Relaxed structures: Ni(111) on Nb2O5(110) (B-type pentoxide structure)

The metal film is strained to fit the substrate, and the learned potential PET-MAD placed it. DFT then relaxed the substrate's upper half and the film's two nearest planes, with the rest of the film rigid.

The substrate's slab alone (16 Nb and 40 O atoms), relaxed in r2SCAN+rVV10:
56
Lattice="-1.6601 6.6307 0 -11.0973 0 0 0 0 27.0699" pbc="T T F"
O -11.446 4.59 5.5
O -5.897 4.59 5.5
O -10.859 0.98 5.635
O -5.31 0.98 5.635
Nb -10.899 2.82 6.123
Nb -5.351 2.82 6.123
O -8.396 0.565 6.574
O -2.847 0.565 6.574
O -9.22 3.055 6.653
O -3.671 3.055 6.653
Nb -11.754 6.073 6.728
Nb -6.205 6.073 6.728
O -6.533 2.692 7.504
O -0.984 2.692 7.504
O -7.662 5.454 7.614
O -2.113 5.454 7.614
Nb -8.17 1.779 7.975
Nb -2.621 1.779 7.975
O -10.501 5.135 8.111
O -4.952 5.135 8.111
O -10.035 0.92 8.455
O -4.487 0.92 8.455
O -7.237 0.566 9.093
O -1.688 0.566 9.093
O -8.596 3.235 9.247
O -3.047 3.235 9.247
Nb -9.064 5.09 9.238
Nb -3.516 5.09 9.238
Nb -10.936 1.072 10.203
Nb -5.387 1.072 10.203
O -11.305 2.877 10.216
O -5.756 2.877 10.216
O -7.196 5.55 10.235
O -1.647 5.55 10.235
O -9.945 5.213 10.954
O -4.397 5.213 10.954
O -9.47 0.997 11.316
O -3.921 0.997 11.316
Nb -11.813 4.404 11.419
Nb -6.264 4.404 11.419
O -6.751 0.672 11.787
O -1.202 0.672 11.787
O -7.885 3.457 11.886
O -2.336 3.457 11.886
Nb -8.228 0.073 12.669
Nb -2.679 0.073 12.669
O -10.763 3.102 12.764
O -5.214 3.102 12.764
O -11.608 5.585 12.83
O -6.059 5.585 12.83
Nb -9.078 3.324 13.265
Nb -3.53 3.324 13.265
O -9.13 5.168 13.756
O -3.581 5.168 13.756
O -8.525 1.555 13.894
O -2.977 1.555 13.894

The strained film alone (52 Ni atoms), relaxed in r2SCAN+rVV10:
52
Lattice="-1.6601 6.6307 0 -11.0973 0 0 0 0 27.0699" pbc="T T F"
Ni -9.457 0.374 16.243
Ni -2.756 0.884 16.243
Ni -7.152 1.394 16.243
Ni -11.548 1.904 16.243
Ni -4.846 2.414 16.243
Ni -9.242 2.924 16.243
Ni -2.541 3.434 16.243
Ni -6.937 3.944 16.243
Ni -11.332 4.454 16.243
Ni -4.631 4.964 16.243
Ni -9.027 5.474 16.243
Ni -2.326 5.984 16.243
Ni -6.721 6.494 16.243
Ni -6.524 0.056 18.173
Ni -10.92 0.566 18.173
Ni -4.219 1.076 18.173
Ni -8.615 1.586 18.173
Ni -1.913 2.096 18.173
Ni -6.309 2.606 18.173
Ni -10.705 3.117 18.173
Ni -4.004 3.627 18.173
Ni -8.399 4.137 18.173
Ni -1.698 4.647 18.173
Ni -6.094 5.157 18.173
Ni -10.49 5.667 18.173
Ni -3.788 6.177 18.173
Ni -7.987 0.248 20.113
Ni -1.285 0.758 20.113
Ni -5.681 1.268 20.113
Ni -10.077 1.778 20.113
Ni -3.376 2.288 20.113
Ni -7.772 2.798 20.113
Ni -1.07 3.308 20.113
Ni -5.466 3.818 20.113
Ni -9.862 4.328 20.113
Ni -3.161 4.838 20.113
Ni -7.556 5.348 20.113
Ni -11.952 5.858 20.113
Ni -5.251 6.368 20.113
Ni -9.452 0.418 22.114
Ni -2.751 0.928 22.114
Ni -7.146 1.438 22.114
Ni -11.542 1.948 22.114
Ni -4.841 2.458 22.114
Ni -9.237 2.968 22.114
Ni -2.535 3.478 22.114
Ni -6.931 3.988 22.114
Ni -11.327 4.498 22.114
Ni -4.626 5.008 22.114
Ni -9.022 5.518 22.114
Ni -2.32 6.028 22.114
Ni -6.716 6.538 22.114
